Relaxed structures from a DFT study of interstitial H in amorphous In-Ga-Zn oxide (In:Ga:Zn = 1:1:4)

They can include metastable forms and reference structures, such as a clean host or a free molecule. Learned potentials proposed many of the starting structures, and made any amorphous part.

A periodic cell (Ga12HIn12O84Zn48, charge -1), relaxed in r2SCAN:
157
Lattice="12.551 0 0 0 12.551 0 0 0 12.551" pbc="T T T"
O 0.621 8.786 0.134
O 7.007 9.265 0.11
O 0.682 4.533 0.342
O 10.508 6.167 0.467
In 0.187 6.653 0.466
O 8.677 11.948 0.549
Zn 1.881 10.172 0.644
O 10.313 2.877 0.674
In 7.009 5.928 0.665
O 5.624 11.972 0.684
Zn 3.772 0.004 0.767
Zn 2.089 3.249 0.828
O 0.167 11.418 0.762
Zn 3.96 5.726 0.865
O 5.565 2.441 1.017
Zn 9.262 1.282 1.069
Zn 1.098 0.433 1.533
O 2.761 1.553 1.49
O 10.031 9.706 1.474
Zn 9.966 4.577 1.576
O 7.983 4.376 1.65
Zn 9.968 7.747 1.682
Zn 12.008 9.757 1.676
O 5.393 6.371 1.933
O 8.121 7.247 1.94
O 2.771 11.272 1.916
O 3.187 4.344 1.966
Zn 6.984 8.863 2.131
Ga 6.955 2.964 2.176
O 11.978 7.68 2.203
Ga 9.155 11.158 2.193
Zn 6.477 12.398 2.422
O 7.81 1.354 2.47
In 4.173 2.489 2.74
O 10.09 0.036 2.838
O 7.519 10.706 2.979
O 4.957 0.556 3.378
O 0.862 0.572 3.473
Zn 2.395 4.985 3.517
O 10.31 5.105 3.455
O 5.874 3.354 3.64
Zn 8.516 6.139 3.615
O 5.806 8.42 3.62
O 12.524 10.486 3.647
Ga 5.466 6.582 3.761
In 1.99 11.117 3.784
Zn 11.688 12.372 3.839
In 11.638 6.78 4.021
Zn 9.074 1.193 4.189
O 9.715 7.603 4.223
O 2.947 3.134 4.411
O 0.961 5.825 4.453
O 3.773 6.171 4.546
Zn 4.484 9.339 4.487
O 6.941 5.922 4.648
O 2.643 9.251 4.561
Zn 9.991 3.544 4.667
Zn 1.838 1.616 4.79
Zn 7.23 10.705 4.986
Ga 4.665 0.048 5.091
O 11.895 3.132 5.241
O 2.841 12.365 5.244
Zn 2.17 7.515 5.285
Zn 5.922 2.74 5.43
Ga 12.152 9.894 5.383
O 10.329 10.16 5.385
O 5.289 10.879 5.373
O 12.527 8.093 5.499
O 8.211 12.328 5.504
O 11.036 0.339 5.618
Ga 9.32 8.652 5.637
H 8.293 2.606 5.669
Zn 3.735 4.525 5.68
In 0.383 4.632 6.093
O 7.6 9.114 6.092
O 5.332 1.145 6.371
Ga 11.9 1.687 6.412
O 7.631 2.635 6.403
Zn 7.285 5.118 6.379
O 9.282 4.583 6.49
Zn 9.8 11.68 6.502
O 5.387 4.259 6.636
O 1.169 1.386 6.677
O 0.482 10.82 6.733
O 2.217 4.189 6.901
Zn 7.271 0.641 7.006
Zn 1.938 12.082 7.001
O 9.833 7.928 7.215
O 2.137 7.271 7.252
Zn 4.805 10.599 7.302
Zn 9.966 6.062 7.419
Zn 0.201 7.709 7.43
O 5.071 8.692 7.447
O 12.002 5.808 7.521
Ga 6.845 8.17 7.539
Zn 9.258 3.001 7.817
O 7.243 6.407 7.905
O 11.188 2.363 7.971
O 6.235 11.788 8.043
Zn 2.047 2.564 8.066
O 3.407 11.694 8.24
Zn 2.18 5.633 8.273
O 10.206 11.017 8.327
Ga 4.801 3.972 8.362
O 8.432 1.213 8.527
Zn 3.767 7.78 8.533
Zn 12.221 10.801 8.502
Zn 4.804 0.686 8.629
O 3.881 2.406 8.601
O 11.994 8.812 8.793
O 4.028 5.62 8.877
In 9.831 8.948 9.007
O 7.543 9.055 9.112
Ga 6.773 10.759 9.444
O 1.123 1.606 9.511
O 1.224 4.585 9.53
Zn 8.053 5.554 9.518
O 9.974 6.351 9.488
Zn 9.463 12.448 9.507
Ga 11.861 1.914 9.63
O 8.773 3.771 9.6
O 6.043 3.974 9.743
In 11.807 5.287 9.654
Zn 7.374 2.338 9.784
O 2.536 8.741 9.785
In 3.088 10.835 10.217
O 0.72 10.935 10.206
O 5.769 1.267 10.437
Zn 5.325 5.799 10.378
O 5.266 10.703 10.448
O 11.039 0.499 10.461
O 5.111 7.674 10.457
O 8.075 11.453 10.547
O 11.386 3.427 10.63
In 0.535 8.77 10.573
O 12.473 6.784 10.939
Zn 6.89 8.226 10.95
Ga 2.071 1.537 11.088
O 9.844 8.91 11.079
Zn 1.981 4.937 11.226
Zn 9.529 3.099 11.299
O 7.79 6.488 11.31
O 3.039 0.039 11.429
Zn 9.801 6.969 11.402
Zn 3.447 7.953 11.431
O 2.99 3.123 11.523
In 5.135 2.976 11.583
Zn 12.335 12.103 11.559
O 8.082 1.962 11.818
In 6.993 0.201 11.861
Zn 8.842 10.184 12.115
O 5.337 5.012 12.153
O 3.454 9.748 12.175
O 0.619 1.454 12.31
O 2.567 6.461 12.286
Zn 5.321 10.199 12.365
Zn 12.063 3.047 12.493

A periodic cell (Ga12HIn12O84Zn48, charge -1), relaxed in HSE06:
157
Lattice="12.551 0 0 0 12.551 0 0 0 12.551" pbc="T T T"
O 0.61 8.785 0.13
O 6.988 9.257 0.104
O 0.68 4.549 0.351
O 10.505 6.179 0.456
In 0.172 6.66 0.459
O 8.672 11.941 0.547
Zn 1.875 10.18 0.628
O 10.316 2.89 0.668
In 7.006 5.925 0.67
O 5.627 11.98 0.666
Zn 3.768 0.003 0.761
Zn 2.093 3.249 0.824
O 0.17 11.419 0.756
Zn 3.961 5.714 0.873
O 5.561 2.452 1.01
Zn 9.259 1.287 1.054
Zn 1.105 0.434 1.531
O 2.771 1.555 1.491
O 10.023 9.704 1.479
O 7.975 4.367 1.623
Zn 9.958 4.585 1.576
Zn 9.967 7.745 1.67
Zn 11.997 9.762 1.663
O 5.4 6.364 1.932
O 8.122 7.241 1.944
O 2.76 11.274 1.914
O 3.179 4.338 1.97
Zn 6.98 8.856 2.132
Ga 6.952 2.962 2.167
O 11.978 7.669 2.197
Ga 9.149 11.161 2.187
O 7.804 1.353 2.445
Zn 6.473 12.398 2.408
In 4.176 2.492 2.734
O 10.087 0.027 2.837
O 7.519 10.706 2.975
O 4.953 0.556 3.366
O 0.861 0.57 3.466
Zn 2.396 4.977 3.528
O 10.316 5.119 3.45
O 5.876 3.337 3.63
Zn 8.518 6.157 3.632
O 5.782 8.413 3.603
O 12.529 10.487 3.656
Ga 5.46 6.579 3.756
In 1.983 11.115 3.771
Zn 11.686 12.377 3.841
In 11.641 6.785 4.011
Zn 9.062 1.202 4.168
O 9.73 7.59 4.263
O 2.956 3.129 4.407
O 0.941 5.816 4.453
O 3.769 6.164 4.542
O 2.641 9.254 4.538
Zn 4.484 9.35 4.487
O 6.932 5.921 4.645
Zn 10.011 3.543 4.656
Zn 1.839 1.61 4.783
Zn 7.238 10.701 4.988
Ga 4.664 0.047 5.073
O 2.844 12.349 5.225
O 11.917 3.139 5.26
Zn 2.163 7.527 5.288
Zn 5.932 2.744 5.43
Ga 12.164 9.889 5.385
O 10.344 10.141 5.414
O 5.291 10.883 5.368
O 12.524 8.086 5.497
O 8.222 12.319 5.51
O 11.094 0.311 5.642
H 8.289 2.628 5.681
Zn 3.735 4.523 5.686
Ga 9.332 8.644 5.666
In 0.382 4.646 6.098
O 7.605 9.101 6.088
O 5.34 1.137 6.343
Ga 11.913 1.689 6.415
O 7.633 2.639 6.408
Zn 7.286 5.138 6.386
O 9.274 4.596 6.509
Zn 9.818 11.684 6.494
O 5.385 4.254 6.638
O 1.181 1.379 6.674
O 0.502 10.787 6.743
O 2.205 4.187 6.897
Zn 7.271 0.643 6.995
Zn 1.944 12.068 6.982
O 2.138 7.272 7.255
O 9.808 7.93 7.257
Zn 4.812 10.609 7.301
Zn 9.979 6.062 7.445
Zn 0.203 7.711 7.433
O 12.013 5.806 7.529
Ga 6.85 8.178 7.546
O 5.08 8.703 7.455
Zn 9.257 2.999 7.82
O 7.234 6.417 7.92
O 11.19 2.347 7.97
Zn 2.063 2.547 8.053
O 6.228 11.801 8.053
O 3.401 11.688 8.245
Zn 2.192 5.625 8.267
O 10.212 11.024 8.338
Ga 4.809 3.97 8.364
O 8.423 1.207 8.529
Zn 3.776 7.786 8.536
Zn 12.226 10.784 8.503
O 3.894 2.402 8.586
Zn 4.797 0.675 8.653
O 11.986 8.803 8.811
O 4.034 5.613 8.869
In 9.828 8.986 9.011
O 7.537 9.075 9.109
Ga 6.764 10.77 9.446
O 1.125 1.625 9.518
O 1.228 4.612 9.543
Zn 8.056 5.542 9.522
O 9.987 6.3 9.507
Zn 9.463 12.456 9.516
Ga 11.866 1.921 9.628
O 8.76 3.756 9.607
In 11.825 5.293 9.664
Zn 7.372 2.329 9.791
O 6.032 3.967 9.753
O 2.531 8.747 9.787
In 3.081 10.833 10.215
O 0.724 10.922 10.209
Zn 5.307 5.794 10.385
O 5.251 10.7 10.432
O 11.05 0.508 10.46
O 5.766 1.277 10.464
O 5.102 7.67 10.454
O 11.393 3.433 10.62
In 0.544 8.765 10.573
O 8.059 11.463 10.551
O 12.484 6.789 10.941
Zn 6.883 8.218 10.938
Ga 2.071 1.544 11.091
O 9.806 8.905 11.065
Zn 1.976 4.949 11.242
Zn 9.534 3.103 11.296
O 7.772 6.481 11.316
O 3.021 0.036 11.421
Zn 9.783 6.966 11.387
Zn 3.444 7.963 11.432
O 2.995 3.124 11.524
Zn 12.347 12.105 11.55
In 5.129 2.984 11.588
O 8.106 1.937 11.818
In 6.997 0.208 11.865
Zn 8.812 10.179 12.115
O 5.339 5.01 12.157
O 3.448 9.759 12.166
O 0.631 1.476 12.319
O 2.577 6.47 12.296
Zn 5.316 10.212 12.347
Zn 12.063 3.063 12.483

A periodic cell (Ga12HIn12O84Zn48, charge -1), relaxed in r2SCAN:
157
Lattice="12.551 0 0 0 12.551 0 0 0 12.551" pbc="T T T"
O 6.959 9.26 0.062
O 0.601 8.765 0.158
O 0.676 4.507 0.338
O 10.483 6.141 0.491
In 0.18 6.62 0.481
O 8.694 11.931 0.544
O 10.283 2.874 0.64
In 6.992 5.908 0.642
Zn 1.848 10.178 0.65
O 5.642 11.998 0.66
Zn 3.79 0.038 0.768
Zn 2.1 3.251 0.826
Zn 3.941 5.691 0.843
O 0.122 11.41 0.788
O 5.545 2.387 1.009
O 2.743 1.559 1.499
O 10.037 9.655 1.475
Zn 1.108 0.403 1.557
O 7.968 4.353 1.608
Zn 9.933 4.555 1.638
Zn 9.62 1.413 1.703
Zn 9.96 7.72 1.663
Zn 11.999 9.725 1.69
O 5.365 6.378 1.902
O 8.077 7.279 1.908
O 2.716 11.322 1.908
O 3.173 4.348 1.994
Ga 6.954 2.931 2.114
Zn 6.888 8.857 2.071
Ga 9.11 11.082 2.148
O 11.982 7.634 2.228
Zn 6.483 12.391 2.413
O 7.816 1.344 2.539
In 4.184 2.486 2.748
O 10.061 12.418 2.935
O 7.469 10.667 2.952
O 4.917 0.514 3.314
O 0.818 0.591 3.512
O 10.226 2.499 3.505
O 10.138 5.225 3.52
H 11.185 2.45 3.598
O 5.9 3.382 3.58
Zn 2.332 4.938 3.553
Zn 8.427 6.366 3.642
O 5.723 8.429 3.589
Ga 5.372 6.588 3.728
O 0.027 10.461 3.683
In 2.038 11.12 3.81
Zn 11.691 12.283 3.915
In 11.608 6.769 4.059
O 9.723 7.726 4.231
Zn 9.017 0.975 4.444
O 2.944 3.083 4.395
O 0.822 5.648 4.465
O 6.865 5.985 4.639
O 3.72 6.124 4.574
O 2.629 9.248 4.627
Zn 4.475 9.34 4.578
Zn 1.875 1.566 4.831
Zn 9.484 3.868 4.817
Zn 7.185 10.591 4.944
Ga 4.731 0.101 5.066
Zn 6.413 2.77 5.317
Zn 2.191 7.471 5.337
O 2.898 12.384 5.274
Ga 12.243 9.829 5.412
O 5.28 10.904 5.4
O 0.031 8.03 5.514
O 10.436 10.172 5.468
O 10.952 0.523 5.588
O 8.325 2.447 5.601
O 8.241 12.082 5.612
Zn 3.784 4.38 5.671
Ga 9.343 8.717 5.688
In 0.201 4.311 6.002
O 7.582 9.06 6.093
O 5.595 1.228 6.177
Ga 11.908 1.834 6.402
Zn 7.108 5.373 6.442
O 5.508 4.137 6.582
O 9.047 4.719 6.573
Zn 9.92 11.691 6.566
O 1.139 1.34 6.689
O 0.481 10.839 6.748
O 2.164 4.144 6.819
Zn 7.227 0.483 6.975
Zn 1.935 12.088 7.028
O 9.812 7.939 7.249
O 2.141 7.279 7.293
Zn 4.734 10.614 7.326
O 5.017 8.71 7.426
O 11.975 5.714 7.473
Zn 9.98 6.075 7.478
Zn 0.181 7.602 7.452
Zn 9.15 2.929 7.632
Ga 6.8 8.245 7.596
O 11.06 2.249 7.982
O 7.131 6.489 8.026
Zn 2.011 2.58 8.069
O 6.127 11.802 8.09
Zn 2.167 5.564 8.171
Ga 4.806 3.869 8.29
O 3.345 11.678 8.294
O 8.315 1.224 8.404
O 10.228 11.036 8.385
O 3.868 2.31 8.48
Zn 12.241 10.773 8.524
Zn 3.733 7.779 8.551
O 4.027 5.516 8.768
O 11.989 8.78 8.783
Zn 4.723 0.602 8.87
In 9.823 8.961 9.034
O 7.518 9.126 9.142
O 1.075 1.622 9.518
O 8.781 3.75 9.463
O 1.221 4.577 9.507
Zn 8.069 5.525 9.525
O 9.971 6.356 9.51
Ga 6.716 10.816 9.501
Zn 9.412 12.504 9.461
Ga 11.805 1.91 9.633
In 11.802 5.268 9.638
Zn 7.322 2.35 9.707
O 6.003 3.909 9.701
O 2.478 8.725 9.82
Zn 5.274 5.738 10.299
In 3.01 10.797 10.257
O 0.658 10.921 10.255
O 5.038 7.616 10.39
O 5.178 10.608 10.417
O 10.954 0.529 10.494
O 5.717 1.189 10.482
O 8.033 11.551 10.548
O 11.34 3.431 10.627
In 0.479 8.742 10.598
Zn 6.805 8.201 10.919
O 12.422 6.759 10.96
Ga 2.03 1.525 11.1
O 9.836 8.92 11.095
Zn 1.984 4.906 11.201
Zn 9.471 3.079 11.277
O 7.771 6.496 11.298
O 3.004 0.025 11.433
Zn 9.788 6.967 11.421
Zn 3.423 7.941 11.445
O 2.992 3.097 11.51
In 5.178 2.949 11.577
Zn 12.25 12.114 11.594
O 7.828 2.237 11.687
In 7.111 0.335 11.98
O 5.322 5.001 12.115
Zn 8.792 10.209 12.07
O 3.434 9.723 12.22
O 0.583 1.432 12.32
O 2.544 6.432 12.273
Zn 5.297 10.255 12.348
Zn 12.04 3.043 12.474

A periodic cell (Ga12HIn12O84Zn48, charge -1), relaxed in HSE06:
157
Lattice="12.551 0 0 0 12.551 0 0 0 12.551" pbc="T T T"
O 6.93 9.243 0.047
O 0.594 8.77 0.16
O 0.674 4.527 0.344
O 10.474 6.166 0.484
In 0.164 6.63 0.48
O 8.659 11.885 0.53
In 6.975 5.915 0.643
Zn 1.847 10.193 0.638
O 5.643 12.009 0.647
O 10.294 2.903 0.65
Zn 3.79 0.046 0.763
Zn 2.1 3.256 0.826
O 0.132 11.416 0.786
Zn 3.932 5.679 0.853
O 5.531 2.398 0.998
O 2.75 1.566 1.504
O 10.041 9.655 1.506
Zn 1.114 0.413 1.552
O 7.949 4.35 1.559
Zn 9.909 4.588 1.625
Zn 9.956 7.724 1.673
Zn 11.994 9.725 1.676
Zn 9.645 1.472 1.757
O 5.361 6.362 1.905
O 8.07 7.278 1.91
O 2.72 11.325 1.91
O 3.157 4.348 2.007
Ga 6.946 2.933 2.089
Zn 6.893 8.864 2.063
Ga 9.11 11.094 2.136
O 11.986 7.613 2.23
Zn 6.491 12.403 2.397
O 7.821 1.36 2.511
In 4.186 2.498 2.742
O 10.06 12.424 2.927
O 7.476 10.675 2.953
O 4.928 0.531 3.305
O 0.819 0.591 3.508
O 10.272 2.493 3.533
O 10.094 5.223 3.514
O 5.694 8.43 3.549
H 11.226 2.458 3.634
O 5.905 3.38 3.559
Zn 2.303 4.924 3.57
Zn 8.408 6.382 3.652
Ga 5.351 6.598 3.723
O 0.039 10.462 3.69
In 2.03 11.146 3.796
Zn 11.693 12.275 3.91
In 11.606 6.741 4.045
O 9.742 7.698 4.265
O 2.958 3.079 4.397
O 0.706 5.511 4.412
Zn 9.05 0.967 4.474
Zn 4.494 9.399 4.53
O 6.837 6.01 4.646
O 3.688 6.144 4.575
O 2.65 9.299 4.622
Zn 1.877 1.567 4.829
Zn 9.487 3.866 4.824
Zn 7.208 10.597 4.948
Ga 4.739 0.111 5.05
Zn 6.419 2.769 5.296
O 2.911 12.385 5.256
Zn 2.266 7.549 5.385
Ga 12.272 9.799 5.403
O 5.3 10.923 5.394
O 0.075 8.001 5.49
O 10.468 10.134 5.493
O 10.97 0.504 5.591
O 8.33 2.445 5.587
O 8.266 12.073 5.632
Zn 3.78 4.382 5.673
Ga 9.359 8.698 5.708
In 0.18 4.291 6.031
O 7.595 9.049 6.082
O 5.611 1.227 6.153
Ga 11.91 1.818 6.412
Zn 7.1 5.379 6.444
O 5.507 4.131 6.578
O 9.039 4.715 6.586
Zn 9.948 11.666 6.566
O 1.141 1.316 6.686
O 0.501 10.803 6.748
O 2.15 4.137 6.815
Zn 7.23 0.484 6.973
Zn 1.948 12.063 7.005
O 2.155 7.284 7.313
O 9.793 7.934 7.281
Zn 4.744 10.621 7.32
Zn 0.186 7.589 7.444
O 5.03 8.72 7.434
O 11.973 5.708 7.482
Zn 9.98 6.067 7.497
Ga 6.809 8.249 7.591
Zn 9.156 2.928 7.653
O 11.055 2.209 7.989
Zn 2.029 2.547 8.045
O 7.135 6.497 8.026
O 6.124 11.811 8.091
Zn 2.184 5.55 8.166
Ga 4.818 3.857 8.288
O 3.342 11.666 8.297
O 8.307 1.226 8.409
O 10.239 11.033 8.396
O 3.882 2.301 8.465
Zn 12.252 10.745 8.52
Zn 3.752 7.791 8.572
O 4.036 5.497 8.756
O 11.99 8.761 8.792
Zn 4.719 0.591 8.894
In 9.829 8.98 9.036
O 7.513 9.137 9.133
O 1.077 1.646 9.524
O 8.773 3.741 9.478
O 1.217 4.622 9.524
Zn 8.065 5.516 9.53
O 9.976 6.319 9.526
Ga 6.71 10.82 9.493
Zn 9.418 12.51 9.466
Ga 11.808 1.915 9.637
Zn 7.322 2.345 9.726
O 5.996 3.898 9.708
In 11.811 5.282 9.654
O 2.472 8.738 9.829
Zn 5.245 5.726 10.306
In 3.005 10.799 10.255
O 0.657 10.908 10.258
O 5.015 7.607 10.38
O 5.169 10.611 10.4
O 10.961 0.538 10.5
O 5.707 1.196 10.505
O 8.018 11.558 10.535
O 11.345 3.438 10.618
In 0.487 8.74 10.601
Zn 6.786 8.191 10.895
O 12.421 6.774 10.971
Ga 2.027 1.535 11.103
O 9.804 8.917 11.081
Zn 1.972 4.921 11.221
Zn 9.477 3.075 11.284
O 7.745 6.492 11.3
O 2.987 0.026 11.424
Zn 9.763 6.969 11.411
O 2.99 3.101 11.514
Zn 3.414 7.955 11.453
In 5.163 2.951 11.577
Zn 12.259 12.115 11.588
O 7.849 2.204 11.685
In 7.113 0.33 11.976
O 5.312 4.996 12.116
Zn 8.747 10.195 12.053
O 3.429 9.741 12.21
O 0.59 1.454 12.327
O 2.546 6.446 12.287
Zn 5.292 10.273 12.331
Zn 12.041 3.064 12.464
